Relaxed structures from a DFT study of Mo(CH3)F4 adsorbed on Mo(110)

They can include metastable forms and reference structures, such as a clean host or a free molecule. Learned potentials proposed many of the starting structures, and made any amorphous part.

A slab (CF4H3Mo65), relaxed in rev-vdW-DF2 with the first 32 atoms held:
73
Lattice="10.9074 0 0 -3.6358 10.2836 0 0 0 25" pbc="T T F"
Mo 0 0 6
Mo 2.727 0 6
Mo 5.454 0 6
Mo 8.181 0 6
Mo -0.909 2.571 6
Mo 1.818 2.571 6
Mo 4.545 2.571 6
Mo 7.272 2.571 6
Mo -1.818 5.142 6
Mo 0.909 5.142 6
Mo 3.636 5.142 6
Mo 6.363 5.142 6
Mo -2.727 7.713 6
Mo 0 7.713 6
Mo 2.727 7.713 6
Mo 5.454 7.713 6
Mo 0.909 1.285 8.226
Mo 3.636 1.285 8.226
Mo 6.363 1.285 8.226
Mo 9.089 1.285 8.226
Mo 0 3.856 8.226
Mo 2.727 3.856 8.226
Mo 5.454 3.856 8.226
Mo 8.181 3.856 8.226
Mo -0.909 6.427 8.226
Mo 1.818 6.427 8.226
Mo 4.545 6.427 8.226
Mo 7.272 6.427 8.226
Mo -1.818 8.998 8.226
Mo 0.909 8.998 8.226
Mo 3.636 8.998 8.226
Mo 6.363 8.998 8.226
Mo 9.972 2.521 10.427
Mo 7.26 2.58 10.45
Mo 5.448 0.012 10.455
Mo 1.823 2.573 10.466
Mo 4.524 2.588 10.475
Mo -1.814 5.137 10.467
Mo 0.913 5.147 10.462
Mo 6.357 5.138 10.457
Mo 3.619 5.155 10.476
Mo -2.708 7.696 10.473
Mo 0.016 7.698 10.47
Mo 2.742 7.73 10.45
Mo 5.472 7.7 10.453
Mo -3.625 10.276 10.485
Mo -0.906 10.281 10.456
Mo 4.544 10.27 10.487
Mo 0.948 1.223 12.614
Mo 3.59 1.285 12.595
Mo 6.373 1.278 12.601
Mo 9.009 1.342 12.612
Mo -0.009 3.838 12.552
Mo 8.175 3.834 12.591
Mo 5.443 3.859 12.59
Mo 4.6 6.43 12.59
Mo 7.265 6.454 12.597
Mo -1.743 8.936 12.602
Mo 6.405 8.95 12.643
Mo 0.894 9.046 12.586
Mo 3.637 9.011 12.56
Mo 1.872 6.485 12.682
Mo 2.725 3.852 12.756
Mo -0.906 6.411 12.758
F 10.256 0.435 14.09
H 2.483 7.355 14.382
Mo 0.706 4.843 14.698
F 2.458 3.8 14.895
F -0.871 6.128 14.901
C 1.925 6.585 15.051
H 2.737 6.177 15.676
H 1.259 7.223 15.657
F -0.101 3.662 15.949

A slab (CF4H3Mo65), relaxed in rev-vdW-DF2 with the first 32 atoms held:
73
Lattice="10.9074 0 0 -3.6358 10.2836 0 0 0 25" pbc="T T F"
Mo 0 0 6
Mo 2.727 0 6
Mo 5.454 0 6
Mo 8.181 0 6
Mo -0.909 2.571 6
Mo 1.818 2.571 6
Mo 4.545 2.571 6
Mo 7.272 2.571 6
Mo -1.818 5.142 6
Mo 0.909 5.142 6
Mo 3.636 5.142 6
Mo 6.363 5.142 6
Mo -2.727 7.713 6
Mo 0 7.713 6
Mo 2.727 7.713 6
Mo 5.454 7.713 6
Mo 0.909 1.285 8.226
Mo 3.636 1.285 8.226
Mo 6.363 1.285 8.226
Mo 9.089 1.285 8.226
Mo 0 3.856 8.226
Mo 2.727 3.856 8.226
Mo 5.454 3.856 8.226
Mo 8.181 3.856 8.226
Mo -0.909 6.427 8.226
Mo 1.818 6.427 8.226
Mo 4.545 6.427 8.226
Mo 7.272 6.427 8.226
Mo -1.818 8.998 8.226
Mo 0.909 8.998 8.226
Mo 3.636 8.998 8.226
Mo 6.363 8.998 8.226
Mo 9.983 2.528 10.423
Mo 2.717 0.003 10.456
Mo 5.445 0.004 10.463
Mo 1.801 2.575 10.488
Mo 4.529 2.587 10.457
Mo 7.258 2.578 10.454
Mo -1.805 5.127 10.456
Mo 6.365 5.145 10.454
Mo 0.915 5.152 10.478
Mo 3.621 5.154 10.48
Mo -2.701 7.698 10.472
Mo 0.01 7.695 10.479
Mo 2.739 7.728 10.451
Mo 5.462 7.712 10.463
Mo -3.622 10.269 10.46
Mo 4.538 10.275 10.474
Mo 9.05 1.264 12.534
Mo 3.63 1.309 12.591
Mo 6.342 1.297 12.601
Mo -0.097 3.829 12.614
Mo 8.13 3.849 12.594
Mo 5.452 3.871 12.601
Mo 7.287 6.426 12.581
Mo 4.579 6.452 12.583
Mo -1.828 9.046 12.591
Mo 0.917 9.034 12.579
Mo 3.657 9.011 12.591
Mo 6.376 8.991 12.599
Mo 0.967 1.272 12.668
Mo 2.817 3.848 12.697
Mo -0.872 6.404 12.733
Mo 1.851 6.531 12.679
F 0.358 2.533 14.375
Mo 0.625 4.84 14.745
F -0.742 6.444 14.829
F 1.817 6.475 14.804
F 2.431 3.981 14.856
H 8.983 4.501 15.844
C -0.895 4.227 16.106
H -0.807 3.147 16.29
H -0.597 4.804 17.003

A slab (CF4H3Mo65), relaxed in rev-vdW-DF2 with the first 32 atoms held:
73
Lattice="10.9074 0 0 -3.6358 10.2836 0 0 0 25" pbc="T T F"
Mo 0 0 6
Mo 2.727 0 6
Mo 5.454 0 6
Mo 8.181 0 6
Mo -0.909 2.571 6
Mo 1.818 2.571 6
Mo 4.545 2.571 6
Mo 7.272 2.571 6
Mo -1.818 5.142 6
Mo 0.909 5.142 6
Mo 3.636 5.142 6
Mo 6.363 5.142 6
Mo -2.727 7.713 6
Mo 0 7.713 6
Mo 2.727 7.713 6
Mo 5.454 7.713 6
Mo 0.909 1.285 8.226
Mo 3.636 1.285 8.226
Mo 6.363 1.285 8.226
Mo 9.089 1.285 8.226
Mo 0 3.856 8.226
Mo 2.727 3.856 8.226
Mo 5.454 3.856 8.226
Mo 8.181 3.856 8.226
Mo -0.909 6.427 8.226
Mo 1.818 6.427 8.226
Mo 4.545 6.427 8.226
Mo 7.272 6.427 8.226
Mo -1.818 8.998 8.226
Mo 0.909 8.998 8.226
Mo 3.636 8.998 8.226
Mo 6.363 8.998 8.226
Mo 2.746 0.034 10.432
Mo 4.571 2.586 10.45
Mo 9.994 2.573 10.445
Mo 6.346 5.123 10.449
Mo 1.815 2.574 10.461
Mo 7.282 2.558 10.458
Mo 3.622 5.144 10.458
Mo 0.884 5.155 10.464
Mo 9.073 5.157 10.47
Mo -0.019 7.728 10.487
Mo 2.727 7.711 10.454
Mo 5.471 7.705 10.476
Mo 8.18 7.709 10.47
Mo -3.611 10.267 10.494
Mo 1.829 10.278 10.466
Mo 4.573 10.265 10.476
Mo 0.875 1.339 12.604
Mo 3.667 1.257 12.585
Mo 6.352 1.259 12.606
Mo 9.097 1.266 12.602
Mo 5.428 3.817 12.557
Mo 8.19 3.788 12.573
Mo -0.014 3.856 12.585
Mo 2.707 3.88 12.57
Mo 7.212 6.34 12.608
Mo 1.815 6.424 12.601
Mo 4.489 6.423 12.585
Mo 0.973 8.955 12.598
Mo 3.664 8.98 12.607
Mo -0.932 6.421 12.746
Mo -1.772 9.024 12.729
Mo 6.35 8.996 12.765
C 2.226 0.665 14.289
H 3.155 1.241 14.62
F 7.06 6.152 14.724
Mo -2.558 7.685 14.75
H 1.377 1.245 14.755
F -1.054 6.326 14.908
F 6.669 8.826 14.927
H -1.34 10.03 14.897
F -1.646 8.664 16.104

A slab (CF4H3Mo65), relaxed in rev-vdW-DF2 with the first 32 atoms held:
73
Lattice="10.9074 0 0 -3.6358 10.2836 0 0 0 25" pbc="T T F"
Mo 0 0 6
Mo 2.727 0 6
Mo 5.454 0 6
Mo 8.181 0 6
Mo -0.909 2.571 6
Mo 1.818 2.571 6
Mo 4.545 2.571 6
Mo 7.272 2.571 6
Mo -1.818 5.142 6
Mo 0.909 5.142 6
Mo 3.636 5.142 6
Mo 6.363 5.142 6
Mo -2.727 7.713 6
Mo 0 7.713 6
Mo 2.727 7.713 6
Mo 5.454 7.713 6
Mo 0.909 1.285 8.226
Mo 3.636 1.285 8.226
Mo 6.363 1.285 8.226
Mo 9.089 1.285 8.226
Mo 0 3.856 8.226
Mo 2.727 3.856 8.226
Mo 5.454 3.856 8.226
Mo 8.181 3.856 8.226
Mo -0.909 6.427 8.226
Mo 1.818 6.427 8.226
Mo 4.545 6.427 8.226
Mo 7.272 6.427 8.226
Mo -1.818 8.998 8.226
Mo 0.909 8.998 8.226
Mo 3.636 8.998 8.226
Mo 6.363 8.998 8.226
Mo 9.976 2.541 10.448
Mo 0.909 5.142 10.447
Mo 2.747 7.744 10.448
Mo 2.728 -0.001 10.455
Mo 5.444 0.013 10.461
Mo 8.181 0 10.474
Mo 1.791 2.585 10.476
Mo 4.518 2.59 10.474
Mo 7.256 2.576 10.461
Mo -1.799 5.121 10.472
Mo 6.364 5.141 10.456
Mo 3.613 5.162 10.476
Mo -2.701 7.694 10.473
Mo 0.026 7.702 10.472
Mo 5.471 7.704 10.461
Mo -3.622 10.27 10.461
Mo 0.919 1.224 12.584
Mo 3.63 1.285 12.584
Mo 6.349 1.295 12.599
Mo 9.073 1.258 12.565
Mo 8.116 3.846 12.587
Mo 5.452 3.862 12.584
Mo 4.606 6.439 12.584
Mo 7.278 6.423 12.591
Mo -1.812 8.993 12.591
Mo 3.657 9.023 12.565
Mo 6.378 8.988 12.602
Mo 0.897 9.062 12.587
Mo -0.051 3.771 12.677
Mo -0.868 6.398 12.722
Mo 1.882 6.504 12.677
Mo 2.646 3.913 12.771
H 3.446 3.348 14.522
Mo 0.911 5.141 14.701
F -0.354 3.563 14.797
F -0.847 6.384 14.792
F 1.976 6.859 14.797
C 2.649 3.912 15.152
H 2.229 3.11 15.78
H 3.266 4.575 15.78
F 0.786 5.23 16.629

A slab (CF4H3Mo65), relaxed in rev-vdW-DF2 with the first 32 atoms held:
73
Lattice="10.9074 0 0 -3.6358 10.2836 0 0 0 25" pbc="T T F"
Mo 0 0 6
Mo 2.727 0 6
Mo 5.454 0 6
Mo 8.181 0 6
Mo -0.909 2.571 6
Mo 1.818 2.571 6
Mo 4.545 2.571 6
Mo 7.272 2.571 6
Mo -1.818 5.142 6
Mo 0.909 5.142 6
Mo 3.636 5.142 6
Mo 6.363 5.142 6
Mo -2.727 7.713 6
Mo 0 7.713 6
Mo 2.727 7.713 6
Mo 5.454 7.713 6
Mo 0.909 1.285 8.226
Mo 3.636 1.285 8.226
Mo 6.363 1.285 8.226
Mo 9.089 1.285 8.226
Mo 0 3.856 8.226
Mo 2.727 3.856 8.226
Mo 5.454 3.856 8.226
Mo 8.181 3.856 8.226
Mo -0.909 6.427 8.226
Mo 1.818 6.427 8.226
Mo 4.545 6.427 8.226
Mo 7.272 6.427 8.226
Mo -1.818 8.998 8.226
Mo 0.909 8.998 8.226
Mo 3.636 8.998 8.226
Mo 6.363 8.998 8.226
Mo 2.751 0.033 10.441
Mo 6.339 5.109 10.441
Mo -0.909 2.571 10.455
Mo 1.806 2.585 10.461
Mo 4.545 2.571 10.473
Mo 7.284 2.557 10.461
Mo 3.618 5.149 10.461
Mo 0.881 5.161 10.473
Mo 9.066 5.155 10.476
Mo -2.727 7.713 10.451
Mo -0.021 7.73 10.476
Mo 2.727 7.713 10.455
Mo 5.475 7.695 10.476
Mo -3.612 10.269 10.476
Mo 1.835 10.277 10.461
Mo 4.572 10.264 10.474
Mo 3.658 1.317 12.565
Mo 6.379 1.274 12.6
Mo 9.1 1.28 12.592
Mo 0.9 1.353 12.585
Mo 5.431 3.825 12.565
Mo 8.19 3.79 12.585
Mo -0.011 3.863 12.593
Mo 2.711 3.868 12.601
Mo 1.808 6.435 12.593
Mo 4.478 6.414 12.585
Mo 0.975 9.011 12.585
Mo 3.644 8.99 12.592
Mo 7.197 6.322 12.654
Mo -0.946 6.454 12.723
Mo 6.404 8.969 12.724
Mo -1.744 9.104 12.654
Mo 8.171 7.72 14.677
F 7.028 6.065 14.803
F -1.556 9.348 14.802
F -1.082 6.548 14.861
F 6.517 8.888 14.865
C 8.138 7.754 16.848
H -1.872 7.242 17.22
H 7.229 7.239 17.185
H -2.777 8.804 17.171
